Relaxed structures from a DFT study of the aqueous equilibrium [Ba(HO2)(H2O)8]⁺ ⇌ [Ba(HO2)(OH)(H2O)5] + 2 H2O + H⁺; ligand, in any protonation state: peroxide

They can include metastable forms and fragments. Learned potentials proposed many of the starting structures.

A dissolved species with 12 outer waters (1 Ba, 40 H and 22 O atoms, singlet), relaxed in B3LYP-D4 in a continuum of water:
63
pbc="F F F"
Ba -0.141 0.746 0.271
O 0.274 0.377 -2.582
O 1.103 -0.804 -2.837
O 1.88 2.129 -1.382
O -0.884 -0.542 2.634
O -1.443 2.997 -0.651
O -0.102 3.439 1.566
O -1.853 -1.352 -0.549
O 2.126 1.065 1.988
O 1.505 -1.572 -0.266
H 1.839 -0.46 -3.371
H 2.794 1.778 -1.338
H 1.393 1.534 -2.013
H -1.256 -1.452 2.632
H -0.199 -0.512 3.337
H -1.713 3.51 -1.424
H -0.553 3.558 0.683
H 0.834 3.7 1.463
H -2.005 -1.225 -1.512
H -1.371 -2.198 -0.46
H 2.427 2.004 1.944
H 2.867 0.511 1.655
H 0.952 -2.359 -0.063
H 1.469 -1.449 -1.245
O -2.962 1.662 0.877
H -3.126 2.157 1.693
H -2.518 2.32 0.224
O -4.507 -2.499 1.441
H -4.624 -1.638 0.955
H -4.821 -3.179 0.827
O -4.659 -0.224 -2.601
H -5.153 -0.949 -3.012
H -3.717 -0.381 -2.854
O 1.243 0.005 4.339
H 1.655 0.422 3.541
H 1.837 -0.72 4.581
O -0.323 -3.564 0.309
H -0.354 -4.48 -0.005
H -0.905 -3.522 1.108
O 4.742 3.745 -0.114
H 4.758 2.812 -0.437
H 5.612 3.891 0.289
O -2.031 -0.646 -3.247
H -1.74 -1.465 -3.693
H -1.161 -0.172 -3.026
O -4.911 -0.129 0.171
H -4.225 0.535 0.424
H -4.832 -0.205 -0.808
O -2.024 -3.057 2.367
H -2.138 -3.618 3.15
H -2.941 -2.873 2.026
O -0.351 -2.79 -4.146
H 0.23 -2.143 -3.684
H -0.405 -3.547 -3.544
O 3.832 -0.731 0.758
H 3.034 -1.199 0.397
H 4.401 -1.408 1.153
O 2.73 3.733 1.716
H 3.033 4.204 2.507
H 3.476 3.795 1.065
O 4.502 1.178 -1.041
H 5.028 0.831 -1.777
H 4.375 0.425 -0.41

A dissolved species (1 Ba, 17 H and 10 O atoms, charge +1, singlet), relaxed in B3LYP-D4 in a continuum of water:
28
pbc="F F F"
Ba -0.128 0.256 0.174
O 0.632 -2.94 -1.037
O 0.385 -2.51 0.346
O -0.631 2.409 1.948
O -1.508 -1.384 -1.771
O 1.882 2.243 0.047
O -0.729 -0.715 2.784
O 1.809 -0.579 -1.807
O 2.32 -1.098 1.363
O -2.944 0.514 0.41
O -0.717 1.916 -2.041
H 0.837 -3.886 -0.958
H -0.449 3.329 1.7
H -1.447 2.451 2.47
H -0.862 -2.124 -1.749
H -1.57 -1.13 -2.703
H 2.2 2.689 0.847
H 2.683 2.064 -0.47
H -0.239 -0.36 3.542
H -0.684 -1.678 2.894
H 1.587 -1.534 -1.745
H 1.63 -0.339 -2.729
H 3.1 -1.067 0.79
H 1.714 -1.796 0.952
H -3.359 0.716 1.263
H -3.489 -0.194 0.032
H -0.443 2.846 -2.072
H -1.581 1.898 -2.482

A dissolved species (1 Ba, 15 H and 9 O atoms, charge +1, singlet), relaxed in B3LYP-D4 in a continuum of water:
25
pbc="F F F"
Ba 0.215 -0.206 0.048
O -1.743 -1.918 1.177
O -2.475 -1.325 0.044
O -2.4 1.171 0.806
O -0.336 0.898 2.635
O 2.106 -1.481 1.642
O 2.275 -0.861 -1.732
O -0.479 1.437 -2.1
O 1.98 1.974 0.182
O -0.796 -2.278 -1.741
H -2.265 -1.648 1.951
H -2.848 1.792 0.215
H -2.629 0.245 0.479
H 0.15 1.648 3.011
H -1.177 1.273 2.303
H 2.155 -1.441 2.61
H 2.983 -1.778 1.356
H 2.119 -1.36 -2.548
H 2.993 -0.245 -1.949
H -0.041 1.404 -2.964
H -1.389 1.711 -2.29
H 1.782 2.808 -0.273
H 2.424 2.239 1.003
H -0.994 -2.033 -2.656
H -1.608 -2.024 -1.209

A dissolved species (1 Ba, 13 H and 8 O atoms, charge +1, singlet), relaxed in B3LYP-D4 in a continuum of water:
22
pbc="F F F"
Ba 0.379 -0.129 -0.223
O -0.433 2.152 2.166
O 0.851 1.852 1.504
O 3.119 0.165 -0.707
O -1.683 1.85 -0.241
O -1.748 -1.835 -0.897
O -0.928 -0.526 2.277
O 1.511 -2.626 0.35
O 0.106 0.66 -2.88
H -0.216 2.868 2.786
H 3.659 -0.46 -1.216
H 3.565 1.02 -0.811
H -2.625 1.622 -0.226
H -1.482 2.186 0.661
H -2.278 -1.723 -1.702
H -2.371 -2.172 -0.234
H -1.852 -0.807 2.351
H -0.924 0.425 2.527
H 2.326 -2.743 0.862
H 0.986 -3.422 0.53
H 0.66 0.448 -3.647
H -0.621 1.196 -3.233

A dissolved species (1 Ba, 11 H and 7 O atoms, charge +1, singlet), relaxed in B3LYP-D4 in a continuum of water:
19
pbc="F F F"
Ba 0.162 0.123 -0.016
O 2.492 1.244 -0.385
O 2.926 -0.155 -0.154
O -1.94 0.807 1.707
O -0.743 2.585 -1.011
O 0.963 -0.327 2.628
O -0.949 -0.523 -2.49
O 0.21 -2.666 -0.265
H 3.286 -0.425 -1.016
H -2.817 1.069 1.384
H -1.797 1.346 2.501
H -1.683 2.822 -1.055
H -0.344 3.004 -1.789
H 0.388 -0.588 3.363
H 1.851 -0.617 2.887
H -1.288 0.111 -3.141
H -0.906 -1.37 -2.959
H -0.568 -3.203 -0.485
H 0.756 -3.236 0.297

A dissolved species (1 Ba, 17 H and 10 O atoms, charge +1, singlet), relaxed in B3LYP-D4 in a continuum of water:
28
pbc="F F F"
Ba 0.169 0.031 -0.097
O 1.4 -0.199 -2.547
O 0.877 1.183 -2.601
O -2.022 -0.878 -1.74
O 3.117 0.205 -0.62
O -2.141 1.793 -0.889
O -1.293 -1.953 1.453
O -1.635 1.375 1.815
O 1.021 -0.669 2.559
O 1.291 -2.571 -0.169
O 1.07 2.597 0.618
H 0.202 1.135 -3.298
H -2.652 -1.544 -1.422
H -1.849 -1.118 -2.664
H 3.626 -0.594 -0.421
H 2.631 0.005 -1.482
H -2.459 1.045 -1.43
H -2.103 2.556 -1.486
H -0.713 -1.777 2.217
H -2.189 -1.768 1.773
H -2.277 0.868 2.335
H -2.139 1.71 1.048
H 0.985 -0.028 3.286
H 1.838 -1.169 2.709
H 1.767 -2.896 -0.949
H 0.745 -3.319 0.119
H 0.752 3.08 1.397
H 1.981 2.9 0.488

A dissolved species (1 Ba, 17 H and 10 O atoms, charge +1, singlet), relaxed in B3LYP-D4 in a continuum of water:
28
pbc="F F F"
Ba -0.11 -0.135 0.071
O 2.081 1.848 0.338
O 2.699 2.04 -0.958
O -0.573 -2.838 0.751
O 0.939 0.895 -2.277
O -1.461 2.363 0.123
O 0.647 -1.683 -2.422
O -2.286 -0.374 -1.73
O 2.4 -1.334 0.609
O -2.518 -0.387 1.571
O 0.356 0.771 2.708
H 1.721 2.73 0.543
H 1.965 1.593 -1.599
H -1.477 -3.166 0.878
H -0.11 -3.562 0.301
H 0.442 1.484 -2.862
H -1.332 2.965 0.872
H -1.415 2.933 -0.66
H 1.509 -2.123 -2.446
H 0.839 -0.704 -2.564
H -2.192 -0.897 -2.541
H -3.185 -0.558 -1.418
H 2.5 -2.111 1.18
H 3.151 -0.763 0.833
H -3.01 0.421 1.784
H -2.603 -0.942 2.362
H 1.227 0.973 3.081
H -0.203 0.563 3.472

A dissolved species with 12 outer waters (1 Ba, 41 H and 22 O atoms, charge +1, singlet), relaxed in B3LYP-D4 in a continuum of water:
64
pbc="F F F"
Ba -0.091 0.049 -0.395
O 2.121 1.936 -0.471
O 2.685 1.977 -1.823
O -0.441 -2.801 0.014
O 0.348 1.714 -2.766
O -1.804 2.374 -0.022
O 0.704 -1.379 -2.743
O -2.305 -0.237 -2.116
O 2.255 -1.269 0.755
O -2.141 -0.622 1.527
O 0.601 1.087 2.273
H 1.777 2.862 -0.338
H 1.346 1.848 -2.527
H -1.385 -3.065 -0.009
H 0.05 -3.356 -0.631
H 0.326 1.284 -3.633
H -1.434 2.867 0.747
H -1.68 2.983 -0.786
H 0.831 -2.331 -2.555
H 1.62 -1.038 -2.902
H -2.169 -0.837 -2.864
H -3.198 -0.466 -1.756
H 1.909 -1.849 1.468
H 2.782 -0.567 1.197
H -2.861 0.045 1.549
H -1.745 -0.668 2.425
H 1.577 1.09 2.341
H 0.272 0.437 2.936
O 0.753 -2.895 2.425
H 0.241 -3.002 1.58
H 0.977 -3.787 2.727
O 3.349 1.049 1.717
H 3.098 1.49 0.863
H 4.221 1.387 1.97
O 1.298 -3.962 -1.78
H 2.214 -3.666 -1.552
H 1.382 -4.822 -2.217
O 3.605 -2.651 -1.099
H 3.18 -2.165 -0.342
H 4.405 -3.061 -0.737
O -0.907 3.951 -2.091
H -1.303 4.474 -2.803
H -0.469 3.163 -2.517
O -4.7 -0.827 -0.905
H -4.611 -0.097 -0.252
H -4.345 -1.616 -0.442
O -3.209 -2.83 0.412
H -2.863 -2.076 0.958
H -3.605 -3.452 1.041
O 1.053 4.4 -0.136
H 0.372 4.392 -0.844
H 0.546 4.238 0.69
O 3.271 -0.396 -2.852
H 3.101 0.457 -2.348
H 3.586 -1.057 -2.205
O -4.073 1.232 0.869
H -4.631 1.838 1.377
H -3.337 1.779 0.487
O -0.537 -0.918 3.752
H -0.068 -1.728 3.429
H -0.696 -1.042 4.699
O -0.434 3.542 2.058
H -0.041 2.662 2.299
H -0.773 3.934 2.875

A dissolved species with 12 outer waters (1 Ba, 39 H and 21 O atoms, charge +1, singlet), relaxed in B3LYP-D4 in a continuum of water:
61
pbc="F F F"
Ba -0.073 -0.715 0.194
O -2.438 -2.081 0.784
O -2.777 -1.567 -0.554
O -2.439 0.994 0.039
O -0.773 0.031 2.903
O 2.123 -1.441 1.851
O 2.092 -1.695 -1.433
O -0.171 0.411 -2.431
O 1.166 1.797 0.582
O -0.795 -3.134 -1.415
H -3.221 -1.833 1.342
H -2.356 1.614 -0.717
H -2.755 0.114 -0.317
H -0.293 0.871 3.105
H -1.721 0.29 2.932
H 1.776 -1.647 2.752
H 2.497 -2.277 1.483
H 1.706 -1.859 -2.32
H 2.805 -1.026 -1.558
H 0.667 0.881 -2.654
H -0.859 1.108 -2.475
H 1.077 2.499 -0.104
H 2.126 1.616 0.697
H -0.473 -2.896 -2.307
H -1.663 -2.663 -1.31
O 3.63 0.7 1.148
H 4.283 0.989 1.801
H 3.178 -0.099 1.527
O 0.731 -1.857 4.176
H 1.075 -1.493 5.005
H 0.079 -1.189 3.849
O 0.753 3.575 -1.486
H 1.087 4.484 -1.465
H 1.341 3.077 -2.106
O -4.704 -1.358 2.161
H -4.389 -0.449 2.367
H -5.162 -1.285 1.294
O -1.776 2.668 -2.073
H -0.941 3.164 -1.896
H -2.286 3.2 -2.701
O 0.508 2.44 3.147
H 0.79 2.325 2.205
H 1.331 2.451 3.658
O -5.428 -1.428 -0.541
H -4.428 -1.482 -0.626
H -5.672 -0.583 -0.947
O 2.172 1.781 -2.95
H 2.475 1.882 -3.865
H 2.896 1.31 -2.467
O 2.942 -3.586 0.341
H 3.893 -3.74 0.242
H 2.691 -3.005 -0.419
O 3.963 0.326 -1.508
H 4.881 0.179 -1.78
H 3.982 0.497 -0.532
O 0.419 -1.944 -3.664
H 0.073 -1.049 -3.435
H 0.497 -1.976 -4.628
O -3.368 1.02 2.555
H -3.64 1.871 2.928
H -3.103 1.195 1.615

A dissolved species (1 Ba, 16 H and 10 O atoms, singlet), relaxed in B3LYP-D4 in a continuum of water:
27
pbc="F F F"
Ba 0.202 -0.093 -0.461
O 1.862 0.239 -2.784
O 1.353 1.576 -2.425
O 0.733 1.794 1.644
O -2.337 -1.16 0.43
O -1.899 1.868 -0.217
O -0.454 -0.953 -3.128
O 0.703 -2.841 0.032
O 3.095 -0.219 -0.497
O -1.637 0.718 2.174
O 0.156 -1.231 2.305
H 0.439 -0.513 -3.256
H -0.168 1.563 2.017
H -2.177 0.949 2.943
H -1.627 2.798 -0.223
H 2.858 -0.117 -1.465
H 0.133 -3.553 -0.296
H -2.297 -0.492 1.175
H 0.905 -0.986 2.868
H 2.162 2.081 -2.234
H 0.476 -2.743 0.977
H 3.53 -1.081 -0.422
H -1.068 -0.488 -3.716
H -0.546 -0.532 2.469
H 0.689 2.736 1.423
H -3.129 -0.933 -0.08
H -1.957 1.613 0.75

A dissolved species (1 Ba, 14 H and 9 O atoms, singlet), relaxed in B3LYP-D4 in a continuum of water:
24
pbc="F F F"
Ba -0.065 0.375 -0.02
O -1.784 -2.607 0.163
O -2.178 -1.369 -0.524
O -1.299 2.698 1.189
O -0.2 2.934 -1.129
O -0.829 -0.705 -2.647
O 2.145 0.413 1.661
O 1.971 1.652 -1.67
O -0.995 -1.041 2.282
O 0.893 -2.312 -0.378
H -1.411 -1.172 -1.969
H 3.025 0.739 1.416
H 1.485 -2.694 0.288
H -0.404 -1.435 2.942
H 2.752 2.072 -1.282
H -0.749 3.228 -1.87
H -0.922 3.015 0.3
H -2.513 -3.221 -0.025
H -0.855 3.222 1.872
H 0.02 -2.732 -0.216
H -1.364 -1.8 1.779
H 1.214 2.322 -1.57
H -0.236 -1.387 -2.995
H 2.299 -0.196 2.401

A dissolved species (1 Ba, 12 H and 8 O atoms, singlet), relaxed in B3LYP-D4 in a continuum of water:
21
pbc="F F F"
Ba -0.33 0.311 -0.141
O 2.026 0.345 1.314
O 1.653 -0.566 2.415
O 0.003 -2.01 1.067
O 2.366 -0.682 -1.036
O -1.123 -1.002 -2.498
O 0.797 2.152 -1.922
O -0.572 0.972 2.655
O -3.003 1.024 0.253
H 1.073 -1.266 1.933
H 0.361 -2.813 0.664
H 2.401 -0.409 -0.059
H 2.455 -1.647 -1.037
H -1.516 -1.889 -2.483
H -0.541 -1.003 -3.274
H 0.429 2.979 -2.268
H 1.68 2.081 -2.317
H -1.277 0.59 3.199
H 0.232 0.424 2.847
H -3.715 1.093 -0.402
H -3.399 1.315 1.089

A dissolved species (1 Ba, 10 H and 7 O atoms, singlet), relaxed in B3LYP-D4 in a continuum of water:
18
pbc="F F F"
Ba -0.211 -0.163 0.005
O 2.286 0.199 1.13
O 1.62 -0.731 2.066
O 2.363 -1.218 -1.063
O 0.513 1.229 -2.311
O -1.332 0.876 2.346
O -2.298 1.587 -0.718
O -1.293 -2.419 -0.294
H 2.171 -1.531 2.028
H 2.547 -0.721 -0.204
H 2.639 -2.132 -0.903
H 0.112 2.029 -2.686
H 1.33 1.094 -2.816
H -2.208 1.281 2.441
H -1.091 0.583 3.238
H -2.537 1.751 -1.643
H -3.135 1.647 -0.232
H -1.476 -3.363 -0.385

A dissolved species (1 Ba, 12 H and 8 O atoms, singlet), relaxed in B3LYP-D4 in a continuum of water:
21
pbc="F F F"
Ba -0.26 -0.253 -0.311
O 0.794 2.481 -0.322
O -0.031 3.336 0.506
O 0.246 -2.849 0.549
O 0.99 0.143 2.329
O 0.394 -0.053 -2.858
O 2.482 -0.301 -1.391
O -2.894 -0.948 -0.848
O -1.173 1.418 1.612
H -1.988 1.618 2.092
H -3.617 -0.921 -0.201
H 2.946 -1.134 -1.562
H 0.365 0.648 -3.524
H 0.874 -0.555 2.99
H 0.083 -3.652 0.031
H 1.665 2.529 0.112
H 1.8 -0.198 -2.147
H -3.221 -1.508 -1.569
H 0.988 -3.074 1.132
H 0.137 0.671 2.337
H -0.581 2.601 1.043
